Relaxed structures from a DFT study of randomly placed interstitial O atoms in WSi2 (I4/mmm); 3.2 per 100 lattice sites

They can include metastable forms, forms that only their symmetry keeps from distorting, and reference structures, such as a clean host or a free molecule. Many lattices were held, and may come from another functional. Learned potentials proposed many of the starting structures, and made any amorphous part.

A periodic cell (6 O, 126 Si and 63 W atoms), relaxed in PBEsol with the lattice free:
195
Lattice="-11.2245 4.8572 3.9497 6.4159 9.7228 7.8945 1.6079 8.1012 -11.8436" pbc="T T T"
Si 1.594 8.094 -9.209
Si -1.585 11.303 -9.185
Si -4.828 11.216 -9.137
W -0.017 6.483 -7.917
W -0.021 9.702 -7.905
W 3.172 9.756 -7.937
W -0.004 12.972 -7.879
W -3.192 9.897 -7.768
Si 1.578 8.14 -6.619
Si -8.019 11.325 -6.598
Si -4.824 11.367 -6.57
Si -1.588 11.375 -6.559
Si 1.594 11.363 -6.606
Si -1.627 8.1 -6.545
Si -3.186 6.446 -5.251
Si 0.006 6.487 -5.262
Si -6.423 9.703 -5.279
Si 0.002 9.734 -5.259
Si 3.192 9.745 -5.281
Si -3.207 9.757 -5.252
Si -6.441 12.98 -5.289
Si -3.217 12.979 -5.262
Si 0.004 12.97 -5.265
Si 3.222 12.953 -5.278
Si 0.01 16.205 -5.256
Si 3.234 16.187 -5.269
Si 6.409 16.129 -5.231
W 1.629 4.916 -3.958
W -4.8 8.108 -3.994
W -1.566 8.133 -3.958
W 1.632 8.104 -3.98
W -8.023 11.348 -3.951
W 1.621 11.334 -3.976
W -4.866 11.359 -3.958
W 4.808 11.358 -3.973
W 4.835 14.539 -3.967
W -4.836 14.627 -3.998
W 1.623 14.562 -3.993
W -1.58 4.852 -3.919
W -1.596 11.375 -3.918
W -1.6 14.563 -3.928
W -1.595 17.773 -3.93
W 1.64 17.777 -3.911
W 4.827 17.787 -3.936
Si 0.004 3.215 -2.655
Si 0.032 6.542 -2.67
Si -3.205 6.604 -2.722
Si -6.421 9.627 -2.75
Si -9.628 9.691 -2.683
Si -3.226 9.706 -2.696
Si 0.045 9.73 -2.668
Si 3.223 12.937 -2.654
Si -3.33 13.011 -2.746
Si 0.123 12.952 -2.719
Si -6.443 13.095 -2.738
Si 0.037 16.149 -2.686
Si 3.231 16.063 -2.722
Si 6.441 16.142 -2.665
Si -6.432 16.219 -2.659
Si -3.237 16.208 -2.668
Si 3.192 9.757 -2.613
Si -3.211 19.405 -2.634
Si 0.003 19.403 -2.65
Si -4.912 4.849 -1.397
Si -1.433 4.895 -1.418
Si -8.019 8.133 -1.355
Si -1.603 11.224 -1.406
Si -8.145 11.342 -1.419
Si -4.711 11.34 -1.428
Si -1.598 14.687 -1.401
Si 1.502 17.765 -1.392
Si 4.953 17.787 -1.402
Si 1.599 4.903 -1.298
Si -1.588 8.143 -1.317
Si 1.607 8.117 -1.288
Si -4.8 8.157 -1.346
Si 1.621 11.338 -1.307
Si 4.812 11.345 -1.288
Si 4.838 14.542 -1.318
Si -4.824 14.612 -1.329
Si 1.623 14.554 -1.32
Si -4.8 17.785 -1.305
Si -1.587 17.763 -1.306
Si -1.589 20.905 -1.234
O -3.107 4.928 -0.86
O -6.429 11.353 -0.851
O -1.628 12.958 -0.841
O 3.226 17.802 -0.827
W -6.387 6.677 -0.103
W -0.052 3.293 0.009
W -0.029 6.507 -0.006
W 3.184 6.497 0.03
W 3.199 9.726 0.022
W -3.226 9.789 -0.044
W -0.003 9.76 -0.012
W 3.232 12.934 -0.023
W -3.18 16.142 -0.012
W 0.033 16.15 -0.029
W -3.202 19.38 0.016
W 0.032 19.366 0.015
W -3.22 3.087 0.065
W -3.211 6.735 0.123
W -6.417 9.555 0.136
W -3.46 12.941 0.096
W 0.193 12.949 0.115
W -6.453 13.182 0.09
W 3.229 15.981 0.104
O -6.247 4.859 0.884
Si -1.59 1.631 1.305
Si 1.571 4.899 1.316
Si 1.611 8.118 1.31
Si -1.587 8.17 1.336
Si 1.635 11.323 1.339
Si 4.829 11.334 1.304
Si -1.617 11.374 1.348
Si 4.839 14.548 1.327
Si -4.801 17.777 1.303
Si -1.586 17.761 1.298
Si 1.655 17.791 1.347
Si -8.006 4.88 1.359
Si -4.565 4.919 1.425
Si -1.629 4.91 1.36
Si -8.036 8.125 1.36
Si -4.816 8.128 1.396
Si -4.88 11.336 1.388
Si -7.989 11.361 1.356
Si -1.594 14.526 1.356
Si 1.632 14.548 1.372
Si -4.832 14.6 1.36
Si -0.029 3.265 2.644
Si 3.197 6.482 2.646
Si 0.005 9.731 2.644
Si 3.237 9.701 2.644
Si 6.431 12.986 2.623
Si -3.195 16.175 2.647
Si 0.015 16.166 2.64
Si -3.203 19.422 2.635
Si -0.01 6.505 2.651
Si -9.639 6.608 2.726
Si -6.409 6.613 2.742
Si -3.19 6.582 2.695
Si -6.433 9.733 2.686
Si -3.217 9.756 2.668
Si 0.024 12.933 2.665
Si 3.226 12.947 2.659
Si -6.425 12.992 2.671
Si -3.238 12.952 2.662
W -8.038 4.857 3.887
W -4.816 4.885 3.946
W 1.586 4.871 3.938
W 1.612 8.094 3.946
W -1.598 11.309 3.945
W 1.635 11.286 3.943
W 4.866 11.308 3.944
W -1.596 14.566 3.946
W -4.797 17.816 3.94
W -1.608 17.81 3.899
W -8.054 8.133 3.994
W -4.802 8.139 4.008
W -1.587 8.12 3.967
W -4.835 11.33 3.979
W -4.807 14.6 3.97
W 1.632 14.568 3.987
Si 0 6.483 5.242
Si 3.211 6.468 5.239
Si 0.015 9.698 5.243
Si 3.227 9.692 5.25
Si 3.216 12.843 5.182
Si 0 12.894 5.24
Si 0 16.234 5.232
Si -9.642 6.488 5.254
Si -6.425 6.494 5.251
Si -3.209 6.492 5.264
Si -6.428 9.737 5.278
Si -3.207 9.722 5.26
Si -3.2 12.929 5.261
Si -6.404 12.96 5.261
Si -3.19 16.201 5.259
Si -1.604 11.296 6.55
Si -4.776 14.561 6.544
Si -8.047 8.133 6.583
Si -4.813 8.117 6.594
Si -4.816 11.301 6.579
Si 1.611 11.28 6.565
Si 4.816 11.37 6.6
Si -1.587 14.579 6.562
W -3.202 12.739 7.829
W -0.01 12.771 7.797
W -3.182 16.404 7.832
W -6.426 9.721 7.895
W -6.385 12.947 7.915
O -3.364 14.571 8.742
Si 1.587 11.425 9.176
Si -5.008 14.547 9.326
W -4.803 14.566 11.83

A periodic cell (6 O, 126 Si and 63 W atoms), relaxed in PBEsol with the lattice free:
195
Lattice="-11.3184 4.8137 3.9441 6.4715 9.6359 7.8887 -1.6149 8.0382 -11.8456" pbc="T T T"
Si -1.641 8.005 -9.266
Si -1.631 11.217 -9.205
W -3.252 9.626 -7.915
W -0.026 9.605 -7.913
W -6.457 9.681 -7.929
W -3.24 12.841 -7.903
W -0.045 12.811 -7.871
O -1.654 6.422 -7.077
Si -4.889 8.085 -6.636
Si -1.634 11.216 -6.602
Si -11.299 11.272 -6.62
Si -8.065 11.291 -6.619
Si -4.857 11.267 -6.617
Si -1.602 14.436 -6.597
Si -1.665 8.153 -6.539
Si 0.034 9.604 -5.297
Si -9.687 9.68 -5.31
Si -6.474 9.68 -5.276
Si -3.31 9.65 -5.28
Si -3.229 12.847 -5.267
Si -0.006 12.827 -5.265
Si -9.683 12.879 -5.302
Si -6.455 12.884 -5.266
Si -9.727 16.029 -5.276
Si -0.009 16.066 -5.264
Si -3.421 6.421 -5.225
Si 0.147 6.48 -5.247
Si 3.184 16.078 -5.247
W -1.839 7.998 -4.101
W -11.133 11.263 -4.064
W -1.578 11.203 -3.965
W -8.067 11.301 -3.992
W -1.61 14.437 -3.965
W -8.045 14.507 -3.96
W 1.576 14.459 -3.959
W -1.615 4.86 -3.949
W -4.937 8.046 -3.912
W -8.126 8.225 -3.905
W -4.838 11.245 -3.938
W 1.594 11.222 -3.938
W -4.837 14.478 -3.946
W -1.587 17.669 -3.943
O -0.029 8.018 -3.128
O -6.43 17.673 -3.113
Si -3.116 9.642 -2.71
Si -6.589 9.681 -2.688
Si -3.187 12.845 -2.685
Si -0.007 12.836 -2.662
Si -9.659 12.882 -2.67
Si -6.479 12.883 -2.686
Si 3.243 12.88 -2.668
Si -9.734 16.02 -2.65
Si -0.017 16.067 -2.665
Si 3.197 16.067 -2.673
Si -0.002 3.228 -2.629
Si -6.57 6.404 -2.606
Si -3.243 6.41 -2.644
Si -9.702 9.674 -2.631
Si -6.44 15.948 -2.563
Si -3.199 16.043 -2.648
Si 0.015 6.295 -2.528
Si 0.047 9.742 -2.547
Si -4.906 7.909 -1.387
Si -4.858 11.364 -1.424
Si 1.581 14.44 -1.353
Si 1.578 17.689 -1.364
Si -4.879 4.827 -1.292
Si -1.665 4.815 -1.274
Si -11.264 8.047 -1.278
Si -8.111 8.034 -1.306
Si 1.817 8.062 -1.275
Si -1.622 11.238 -1.309
Si -8.058 11.271 -1.334
Si 1.664 11.285 -1.325
Si -4.796 14.437 -1.299
Si -1.606 14.439 -1.317
Si -8.07 14.477 -1.32
Si -8.199 17.663 -1.251
Si -4.7 17.674 -1.255
Si -1.597 17.681 -1.325
Si -1.712 8 -1.224
O -4.824 9.646 -0.832
W 3.3 9.883 -0.096
W -9.482 12.874 -0.074
W 2.993 16.066 -0.124
W -6.468 19.273 -0.056
W -3.245 3.226 0.002
W -0.024 3.207 -0.001
W -9.708 6.419 0.021
W -6.471 6.441 0.006
W -3.277 6.439 0.005
W 0.017 6.429 -0.008
W 0.086 9.606 -0.027
W -9.73 9.662 0.015
W -6.415 12.824 -0.017
W -3.241 12.79 -0.031
W 0.019 12.814 -0.032
W 3.266 12.916 0.019
W -3.204 16.04 0.029
W -6.427 16.096 -0.048
W -0.044 16.053 0.021
W -3.202 19.313 -0.034
W -6.656 9.622 0.082
W -3.017 9.645 0.118
Si -1.611 14.316 1.223
Si -1.601 17.791 1.222
Si -1.634 1.599 1.289
Si -8.092 4.812 1.299
Si -4.865 4.834 1.307
Si -1.616 4.818 1.301
Si 1.586 4.773 1.308
Si -8.104 8.005 1.326
Si -1.572 8.017 1.343
Si -8.076 11.21 1.34
Si -1.568 11.237 1.334
Si 1.628 11.254 1.306
Si -4.847 14.407 1.281
Si 1.597 14.411 1.281
Si -8.022 14.514 1.294
Si -4.842 17.74 1.269
Si 1.527 7.998 1.392
Si -4.858 8.053 1.355
Si -4.855 11.2 1.355
Si 4.868 14.345 1.405
Si -3.359 16.08 2.538
Si 0.1 16.075 2.54
Si -6.457 3.239 2.631
Si -3.239 3.232 2.624
Si -9.72 6.412 2.645
Si -6.466 6.437 2.646
Si -3.229 6.435 2.647
Si -6.486 9.603 2.64
Si -6.471 12.842 2.607
Si -3.255 12.808 2.643
Si 0.009 12.838 2.641
Si -6.409 16.121 2.602
Si -6.461 19.323 2.583
Si 3.187 6.295 2.687
Si -0.002 6.371 2.666
Si -9.686 9.591 2.657
Si -3.188 9.625 2.662
Si 0.022 9.659 2.67
Si 3.25 9.772 2.726
Si 3.195 12.866 2.672
O -1.633 16.014 3.095
W -8.073 4.832 3.923
W -4.842 4.834 3.939
W -4.833 8.029 3.947
W -1.569 7.991 3.943
W 1.641 8.026 3.916
W -8.09 11.052 3.9
W -1.585 11.234 3.937
W -4.835 14.465 3.943
W 1.549 14.458 3.95
W -4.824 17.703 3.931
W -8.117 7.977 3.967
W -4.881 11.245 3.969
W 1.619 11.271 3.973
W 4.875 11.285 3.962
W -1.629 14.227 4.072
O -7.998 12.893 4.821
Si -9.725 6.403 5.236
Si -6.454 6.44 5.241
Si -3.22 6.433 5.243
Si -3.189 9.63 5.233
Si 0.021 9.632 5.243
Si 3.239 9.64 5.25
Si 3.211 6.422 5.259
Si -6.476 9.596 5.269
Si -3.259 12.8 5.291
Si 0.009 12.824 5.301
Si 3.238 12.87 5.256
Si -6.415 16.104 5.264
Si -3.214 16.053 5.283
Si -6.293 12.826 5.369
Si -4.826 8.048 6.545
Si -1.575 8.005 6.554
Si -4.836 11.138 6.574
Si -1.58 11.239 6.571
Si 1.622 11.246 6.593
Si 4.842 11.248 6.586
Si -1.624 14.419 6.614
Si -4.83 14.482 6.618
W -3.004 9.62 7.788
W -6.667 9.587 7.851
W 3.217 9.648 7.87
W 6.452 9.633 7.867
W -6.464 12.819 7.885
W -3.26 12.802 7.914
W 0.011 12.847 7.902
Si -1.592 11.259 9.193
Si 1.61 11.256 9.184
Si -4.856 14.446 9.196
Si -4.859 11.362 9.291
Si -3.198 12.87 10.537

A periodic cell (6 O, 126 Si and 63 W atoms), relaxed in PBEsol with the lattice free:
195
Lattice="-4.8685 -4.8327 11.8159 -9.7053 9.6503 0.0067 -6.4722 -9.6577 -7.8662" pbc="T T T"
Si -8.139 -8.061 -6.551
Si -11.356 -4.839 -6.568
Si -14.548 -1.571 -6.573
Si -12.927 -3.187 -5.264
Si -9.747 -6.449 -5.221
Si -6.523 -6.447 -5.241
Si -9.731 -3.232 -5.223
Si -16.221 -0.03 -5.246
Si -12.925 0.014 -5.226
W -14.573 -4.599 -4.045
O -12.099 3.283 -3.963
W -8.122 -8.084 -3.933
W -11.374 -4.85 -3.932
W -8.129 -4.82 -3.925
W -5.003 -4.81 -3.928
W -14.556 -1.576 -3.922
W -11.324 -1.639 -3.926
W -8.075 -1.64 -3.938
W -11.177 1.405 -3.911
W -14.646 1.55 -3.919
O -3.081 -4.424 -3.01
Si -9.568 3.157 -2.673
Si -9.731 -9.653 -2.634
Si -6.532 -6.462 -2.63
Si -12.882 -6.446 -2.576
Si -9.723 -6.449 -2.631
Si -16.191 -3.186 -2.637
Si -12.932 -3.207 -2.633
Si -9.724 -3.245 -2.631
Si -6.497 -3.213 -2.61
Si -9.661 -0.065 -2.615
Si -16.206 -0.037 -2.63
Si -12.934 -0.012 -2.626
Si -6.476 -0.019 -2.642
Si -13.226 3.11 -2.567
Si -3.328 -2.843 -2.5
Si -1.511 -1.438 -1.351
Si -11.166 4.462 -1.431
Si -11.334 -8.051 -1.33
Si -8.083 -8.068 -1.317
Si -11.333 -4.841 -1.328
Si -8.092 -4.832 -1.309
Si -14.57 -4.681 -1.273
Si -17.798 -1.595 -1.298
Si -14.546 -1.601 -1.299
Si -11.321 -1.633 -1.292
Si -8.1 -1.639 -1.286
Si -4.961 -1.582 -1.252
Si -14.607 1.531 -1.27
Si -11.278 1.57 -1.32
Si -8.072 1.58 -1.293
Si -4.874 1.598 -1.297
Si -8.058 4.818 -1.323
Si -4.963 -4.82 -1.24
O -11.431 6.076 -0.971
W -13.175 -6.448 -0.157
W -9.51 -6.459 -0.064
W -12.918 3.208 -0.073
W -9.703 -12.829 0.034
W -12.966 -9.641 0.019
W -6.449 -6.457 0.036
W -16.187 -6.434 0.002
W -9.734 -3.269 0.026
W -16.167 -3.193 0.01
W -12.925 -3.243 0.034
W -6.526 -3.208 0.024
W -16.166 -0.003 0.005
W -12.935 -0.009 0.012
W -9.702 -0.04 -0.003
W -6.48 -0.015 0.007
W -3.238 -0.024 -0.014
W -9.655 3.205 0.018
W -6.479 3.207 -0.01
W -3.29 3.199 -0.009
W -9.576 6.483 -0.016
W -9.734 -9.644 0.055
W -3.464 -3.23 0.092
O -11.377 -6.455 0.826
Si -11.458 -11.263 1.264
Si -14.605 -8.064 1.323
Si -8.031 -8.056 1.305
Si -17.735 -4.81 1.303
Si -14.57 -4.818 1.322
Si -8.075 -4.839 1.328
Si -4.892 -4.845 1.344
Si -1.651 -1.654 1.272
Si -17.679 -1.597 1.253
Si -14.526 -1.605 1.312
Si -11.318 -1.633 1.308
Si -8.106 -1.634 1.31
Si -4.888 -1.601 1.346
Si -14.537 1.6 1.315
Si -11.298 1.604 1.293
Si -8.085 1.569 1.304
Si -4.882 1.599 1.3
Si -11.329 4.849 1.332
Si -8.071 4.873 1.288
Si -11.389 -8.181 1.396
Si -11.322 -4.726 1.411
Si -9.666 -9.545 2.575
Si -19.414 -3.319 2.561
Si -3.27 -3.209 2.64
Si -12.923 -0.017 2.64
Si -9.724 -0.044 2.61
Si -6.485 -0.035 2.62
Si -3.264 -0.01 2.634
Si -12.911 3.218 2.631
Si -9.674 3.228 2.586
Si -6.521 3.213 2.586
Si -9.705 6.486 2.578
Si -13.036 -9.676 2.666
Si -13.077 -6.457 2.729
Si -9.584 -6.468 2.707
Si -6.455 -6.454 2.659
Si -16.194 -6.429 2.656
Si -16.162 -3.212 2.662
Si -12.974 -3.225 2.664
Si -9.675 -3.235 2.665
Si -6.482 -3.228 2.665
Si -16.133 0.003 2.663
O -9.664 -11.259 3.174
W -8.114 1.389 3.842
W -11.326 -14.435 3.919
W -11.332 -8.079 3.906
W -8.074 -8.089 3.949
W -17.783 -8.019 3.923
W -11.33 -4.877 3.919
W -17.803 -4.777 3.939
W -4.846 -4.83 3.949
W -14.517 -1.615 3.926
W -11.321 -1.643 3.937
W -1.641 -1.605 3.931
W -14.507 1.628 3.935
W -11.289 1.614 3.934
W -4.901 1.606 3.936
W -11.288 4.833 3.938
W -11.556 -11.275 4.021
W -14.603 -8.068 3.968
W -14.577 -4.833 3.964
W -8.068 -4.85 3.968
W -8.102 -1.653 3.96
W -4.87 -1.602 3.96
W -17.554 -1.602 4.151
O -8.17 3.232 4.738
Si -9.701 -6.475 5.246
Si -9.708 -3.252 5.244
Si -12.933 -3.247 5.242
Si -6.475 -3.221 5.249
Si -3.239 -3.203 5.228
Si -12.907 -0.009 5.224
Si -9.732 -0.041 5.241
Si -6.481 -0.02 5.243
Si -12.891 3.252 5.223
Si -13.016 -9.674 5.27
Si -9.749 -9.627 5.301
Si -12.96 -6.471 5.253
Si -16.196 -6.433 5.258
Si -6.443 -6.438 5.251
Si -19.464 -3.263 5.292
Si -16.123 -3.242 5.335
Si -16.079 0.031 5.314
Si -9.866 3.227 5.327
Si -8.031 -8.089 6.542
Si -18.11 -1.632 6.528
Si -14.433 1.688 6.525
Si -11.375 -8.069 6.574
Si -14.528 -4.887 6.584
Si -11.336 -4.854 6.564
Si -8.092 -4.86 6.574
Si -4.834 -4.802 6.563
Si -14.485 -1.628 6.57
Si -11.319 -1.646 6.572
Si -8.118 -1.643 6.571
Si -4.867 -1.598 6.577
Si -8.127 1.463 6.592
Si -11.308 1.571 6.582
Si -11.312 4.905 6.582
W -15.841 0.176 7.833
W -9.746 -6.45 7.855
W -6.443 -6.416 7.906
W -12.903 -3.265 7.869
W -9.719 -3.252 7.873
W -6.497 -3.222 7.859
W -12.859 -0.014 7.866
W -9.718 -0.039 7.885
W -12.888 3.274 7.853
Si -4.849 -4.789 9.133
Si -14.382 1.676 9.144
Si -8.132 -4.807 9.165
Si -11.32 -1.64 9.18
Si -8.124 -1.629 9.175
Si -11.302 1.618 9.174
Si -6.521 -3.227 10.505
Si -9.743 -0.018 10.515
Si -12.89 3.27 10.506
